Relaxed structures: Fm-3m Ba2MgWO6(110) on P63/mmc MoSe2(0001)

2 cells of Ba2MgWO6(110) on 10 of MoSe2(0001), with [1-10] along [1-100]; the film is strained by +2.5% and +0.4% in the plane and −0.7% along its normal. The learned potential PET-MAD placed the film on the substrate, for up to three pairs of terminations. DFT then relaxed up to 6 Å on each side of the interface, with the rest of the substrate held and the rest of the film rigid, and the same atoms of each slab alone.

The interface (28 Ba, 14 Mg, 40 Mo, 84 O, 80 Se and 14 W atoms), relaxed in r2SCAN+rVV10:
260
Lattice="0 5.733 0 -16.5498 0 0 0 0 60.48" pbc="T T F"
Se -14.89 0.955 7.743
Se -11.58 0.955 7.743
Se -8.27 0.955 7.743
Se -4.96 0.955 7.743
Se -1.65 0.955 7.743
Se -16.545 3.822 7.743
Se -13.235 3.822 7.743
Se -9.925 3.822 7.743
Se -6.615 3.822 7.743
Se -3.305 3.822 7.743
Mo -16.547 1.91 9.398
Mo -13.237 1.91 9.398
Mo -9.927 1.91 9.398
Mo -6.617 1.91 9.398
Mo -3.307 1.91 9.398
Mo -14.892 4.777 9.398
Mo -11.582 4.777 9.398
Mo -8.272 4.777 9.398
Mo -4.962 4.777 9.398
Mo -1.652 4.777 9.398
Se -14.892 0.954 11.046
Se -11.582 0.954 11.046
Se -8.273 0.954 11.046
Se -4.963 0.954 11.046
Se -1.653 0.954 11.046
Se -16.547 3.821 11.046
Se -13.237 3.821 11.046
Se -9.928 3.821 11.046
Se -6.617 3.821 11.046
Se -3.308 3.821 11.046
Se -13.24 1.911 14.331
Se -9.93 1.911 14.331
Se -6.62 1.911 14.331
Se -3.31 1.911 14.331
Se 0 1.911 14.331
Se -14.895 4.777 14.331
Se -11.585 4.777 14.331
Se -8.275 4.777 14.331
Se -4.965 4.777 14.331
Se -1.655 4.777 14.331
Mo -14.895 0.956 15.991
Mo -11.585 0.956 15.991
Mo -8.275 0.956 15.991
Mo -4.965 0.956 15.991
Mo -1.655 0.956 15.991
Mo -13.24 3.822 15.991
Mo -9.93 3.822 15.991
Mo -6.62 3.822 15.991
Mo -3.31 3.822 15.991
Mo 0 3.822 15.991
Se -13.24 1.911 17.65
Se -9.93 1.911 17.65
Se -6.62 1.911 17.65
Se -3.31 1.911 17.65
Se 0 1.911 17.65
Se -14.895 4.777 17.65
Se -11.585 4.777 17.65
Se -8.275 4.777 17.65
Se -4.965 4.777 17.65
Se -1.655 4.777 17.65
Se -14.895 0.956 20.894
Se -11.585 0.956 20.894
Se -8.275 0.956 20.894
Se -4.965 0.956 20.894
Se -1.655 0.956 20.894
Se -13.24 3.822 20.894
Se -9.93 3.822 20.894
Se -6.62 3.822 20.894
Se -3.31 3.822 20.894
Se 0 3.822 20.894
Mo -13.24 1.911 22.554
Mo -9.93 1.911 22.554
Mo -6.62 1.911 22.554
Mo -3.31 1.911 22.554
Mo 0 1.911 22.554
Mo -14.895 4.777 22.554
Mo -11.585 4.777 22.554
Mo -8.275 4.777 22.554
Mo -4.965 4.777 22.554
Mo -1.655 4.777 22.554
Se -14.895 0.956 24.213
Se -11.585 0.956 24.213
Se -8.275 0.956 24.213
Se -4.965 0.956 24.213
Se -1.655 0.956 24.213
Se -13.24 3.822 24.213
Se -9.93 3.822 24.213
Se -6.62 3.822 24.213
Se -3.31 3.822 24.213
Se 0 3.822 24.213
Se -13.24 1.908 27.445
Se -3.301 1.909 27.448
Se -11.578 4.777 27.446
Se -4.963 4.777 27.447
Se -16.547 1.917 27.462
Se -9.922 1.909 27.464
Se -6.62 1.909 27.464
Se -14.897 4.777 27.456
Se -8.271 4.784 27.465
Se -1.646 4.778 27.459
Mo -14.891 0.954 29.109
Mo -11.588 0.953 29.108
Mo -8.271 0.954 29.127
Mo -4.954 0.954 29.109
Mo -1.651 0.955 29.112
Mo -16.545 3.826 29.122
Mo -13.234 3.821 29.103
Mo -9.928 3.824 29.113
Mo -6.614 3.824 29.113
Mo -3.308 3.821 29.106
Se -13.244 1.913 30.747
Se -11.581 4.776 30.749
Se -4.963 4.778 30.748
Se -16.545 1.912 30.784
Se -9.938 1.911 30.776
Se -6.604 1.911 30.776
Se -3.299 1.913 30.753
Se -14.879 4.778 30.776
Se -8.272 4.774 30.785
Se -1.66 4.779 30.778
O -12.49 0.371 33.235
O -4.199 0.373 33.24
O -12.46 3.299 33.233
O -4.23 3.3 33.231
W -12.486 4.699 34.364
W -4.2 4.698 34.366
Ba -14.377 1.831 34.466
Ba -10.586 1.831 34.482
Ba -6.101 1.83 34.482
Ba -2.312 1.83 34.469
O -14.5 4.69 34.49
O -10.468 4.706 34.492
O -6.222 4.706 34.494
O -2.191 4.689 34.491
Mg -8.341 4.7 34.736
Mg -0.067 4.694 34.744
O -12.486 0.338 35.88
O -4.203 0.336 35.883
O -8.346 0.52 35.868
O -0.072 0.518 35.864
O -8.345 3.146 35.868
O -0.07 3.141 35.867
O -12.486 3.324 35.878
O -4.203 3.322 35.877
O -14.687 1.828 37.298
Mg -12.484 1.83 37.298
O -10.279 1.832 37.304
W -8.345 1.831 37.307
O -6.412 1.831 37.303
Mg -4.205 1.83 37.299
O -2.002 1.829 37.3
W -0.07 1.829 37.306
Ba -14.47 4.696 37.28
Ba -10.491 4.698 37.277
Ba -6.197 4.697 37.277
Ba -2.218 4.696 37.281
O -8.343 0.453 38.626
O -0.068 0.45 38.624
O -8.346 3.208 38.628
O -0.07 3.205 38.627
O -12.477 0.33 38.78
O -4.203 0.33 38.78
O -12.489 3.331 38.778
O -4.214 3.331 38.778
Ba -14.549 1.829 40.143
Ba -10.416 1.831 40.143
Ba -6.274 1.829 40.143
Ba -2.142 1.831 40.143
O -14.422 4.684 40.143
W -12.482 4.696 40.142
O -10.541 4.707 40.141
Mg -8.345 4.697 40.143
O -6.147 4.684 40.143
W -4.207 4.696 40.142
O -2.266 4.707 40.141
Mg -0.07 4.697 40.143
O -12.472 0.327 41.507
O -4.197 0.327 41.507
O -12.492 3.331 41.506
O -4.217 3.331 41.506
O -8.351 0.465 41.613
O -0.077 0.465 41.613
O -8.34 3.197 41.615
O -0.065 3.197 41.615
O -14.679 1.841 42.976
Mg -12.483 1.83 42.978
O -10.284 1.817 42.978
W -8.345 1.83 42.977
O -6.404 1.841 42.976
Mg -4.208 1.83 42.978
O -2.01 1.817 42.978
W -0.07 1.83 42.977
Ba -14.554 4.698 42.978
Ba -10.412 4.696 42.977
Ba -6.279 4.698 42.978
Ba -2.137 4.696 42.977
O -8.354 0.465 44.341
O -0.079 0.465 44.341
O -8.334 3.193 44.342
O -0.059 3.193 44.342
O -12.489 3.331 44.448
O -4.214 3.331 44.448
O -12.477 0.33 44.45
O -4.203 0.33 44.45
Ba -14.549 1.829 45.812
Ba -10.416 1.831 45.813
Ba -6.274 1.829 45.812
Ba -2.142 1.831 45.813
O -14.422 4.684 45.812
W -12.482 4.696 45.812
O -10.541 4.707 45.81
Mg -8.345 4.697 45.812
O -6.147 4.684 45.812
W -4.207 4.696 45.812
O -2.266 4.707 45.81
Mg -0.07 4.697 45.812
O -12.472 0.327 47.177
O -4.197 0.327 47.177
O -12.492 3.331 47.176
O -4.217 3.331 47.176
O -8.351 0.465 47.282
O -0.077 0.465 47.282
O -8.34 3.197 47.285
O -0.065 3.197 47.285
O -14.685 1.823 48.634
Mg -12.482 1.83 48.65
O -10.278 1.834 48.635
W -8.345 1.831 48.621
O -6.41 1.823 48.634
Mg -4.207 1.83 48.65
O -2.003 1.834 48.635
W -0.07 1.831 48.621
Ba -14.46 4.697 48.674
Ba -10.504 4.697 48.674
Ba -6.186 4.697 48.674
Ba -2.228 4.697 48.674
O -12.482 0.337 50.089
O -4.207 0.337 50.089
O -8.348 0.517 50.054
O -0.073 0.517 50.054
O -8.341 3.139 50.056
O -0.066 3.139 50.056
O -12.483 3.322 50.085
O -4.208 3.322 50.085
Mg -8.345 4.696 51.17
Mg -0.07 4.696 51.17
Ba -14.336 1.829 51.463
Ba -10.626 1.827 51.466
Ba -6.061 1.829 51.463
Ba -2.351 1.827 51.466
O -14.507 4.696 51.478
O -10.454 4.691 51.474
O -6.232 4.696 51.478
O -2.179 4.691 51.474
W -12.482 4.695 51.629
W -4.207 4.695 51.629
O -12.481 0.368 52.737
O -4.206 0.368 52.737
O -12.483 3.284 52.733
O -4.208 3.284 52.733

The strained slab of Fm-3m Ba2MgWO6(110) alone (28 Ba, 14 Mg, 84 O and 14 W atoms), relaxed in r2SCAN+rVV10:
140
Lattice="0 5.733 0 -16.5498 0 0 0 0 33.6" pbc="T T F"
O -12.483 0.366 7.032
O -4.208 0.366 7.032
O -12.484 3.287 7.032
O -4.209 3.287 7.032
W -12.483 4.693 8.135
W -4.208 4.693 8.135
Ba -14.353 1.827 8.321
Ba -10.614 1.827 8.321
Ba -6.078 1.827 8.321
Ba -2.339 1.827 8.321
O -14.509 4.694 8.297
O -10.458 4.693 8.297
O -6.234 4.694 8.297
O -2.183 4.693 8.297
Mg -8.345 4.694 8.597
Mg -0.07 4.694 8.597
O -12.483 0.338 9.689
O -4.208 0.338 9.689
O -8.348 0.518 9.702
O -0.073 0.518 9.702
O -8.346 3.137 9.703
O -0.071 3.137 9.703
O -12.483 3.316 9.689
O -4.208 3.316 9.689
O -14.687 1.827 11.133
Mg -12.484 1.828 11.122
O -10.281 1.828 11.134
W -8.346 1.828 11.142
O -6.412 1.827 11.133
Mg -4.209 1.828 11.122
O -2.006 1.828 11.134
W -0.071 1.828 11.142
Ba -14.457 4.694 11.094
Ba -10.509 4.695 11.094
Ba -6.183 4.694 11.094
Ba -2.235 4.695 11.094
O -8.345 0.45 12.458
O -0.07 0.45 12.458
O -8.347 3.205 12.459
O -0.072 3.205 12.459
O -12.479 0.329 12.607
O -4.204 0.329 12.607
O -12.49 3.33 12.604
O -4.215 3.33 12.604
Ba -14.55 1.827 13.969
Ba -10.418 1.829 13.97
Ba -6.276 1.827 13.969
Ba -2.143 1.829 13.97
O -14.423 4.682 13.969
W -12.484 4.694 13.968
O -10.543 4.705 13.967
Mg -8.347 4.695 13.969
O -6.148 4.682 13.969
W -4.209 4.694 13.968
O -2.268 4.705 13.967
Mg -0.072 4.695 13.969
O -12.473 0.325 15.333
O -4.198 0.325 15.333
O -12.493 3.329 15.332
O -4.218 3.329 15.332
O -8.353 0.463 15.439
O -0.078 0.463 15.439
O -8.341 3.195 15.441
O -0.067 3.195 15.441
O -14.68 1.839 16.802
Mg -12.484 1.828 16.804
O -10.286 1.815 16.804
W -8.346 1.828 16.803
O -6.405 1.839 16.802
Mg -4.209 1.828 16.804
O -2.011 1.815 16.804
W -0.071 1.828 16.803
Ba -14.555 4.696 16.804
Ba -10.413 4.694 16.804
Ba -6.28 4.696 16.804
Ba -2.138 4.694 16.804
O -8.356 0.463 18.167
O -0.081 0.463 18.167
O -8.336 3.192 18.168
O -0.061 3.192 18.168
O -12.479 0.329 18.276
O -4.204 0.329 18.276
O -12.49 3.33 18.274
O -4.215 3.33 18.274
Ba -14.55 1.827 19.638
Ba -10.418 1.829 19.639
Ba -6.276 1.827 19.638
Ba -2.143 1.829 19.639
O -14.423 4.682 19.639
W -12.484 4.694 19.638
O -10.543 4.705 19.637
Mg -8.347 4.695 19.638
O -6.148 4.682 19.639
W -4.209 4.694 19.638
O -2.268 4.705 19.637
Mg -0.072 4.695 19.638
O -12.473 0.325 21.003
O -4.198 0.325 21.003
O -12.493 3.329 21.002
O -4.218 3.329 21.002
O -8.353 0.463 21.109
O -0.078 0.463 21.109
O -8.341 3.195 21.111
O -0.067 3.195 21.111
W -8.346 1.829 22.447
W -0.071 1.829 22.447
O -14.686 1.821 22.46
Mg -12.484 1.828 22.476
O -10.28 1.832 22.461
O -6.411 1.821 22.46
Mg -4.209 1.828 22.476
O -2.005 1.832 22.461
Ba -14.462 4.695 22.5
Ba -10.505 4.695 22.5
Ba -6.187 4.695 22.5
Ba -2.23 4.695 22.5
O -12.483 0.335 23.915
O -4.208 0.335 23.915
O -8.35 0.515 23.88
O -0.075 0.515 23.88
O -8.342 3.137 23.882
O -0.067 3.137 23.882
O -12.485 3.32 23.911
O -4.21 3.32 23.911
Mg -8.347 4.694 24.996
Mg -0.072 4.694 24.996
Ba -14.338 1.828 25.289
Ba -10.628 1.825 25.292
Ba -6.063 1.828 25.289
Ba -2.353 1.825 25.292
O -14.508 4.694 25.304
O -10.455 4.689 25.3
O -6.233 4.694 25.304
O -2.18 4.689 25.3
W -12.483 4.693 25.455
W -4.208 4.693 25.455
O -12.482 0.366 26.564
O -4.207 0.366 26.564
O -12.484 3.282 26.559
O -4.21 3.282 26.559
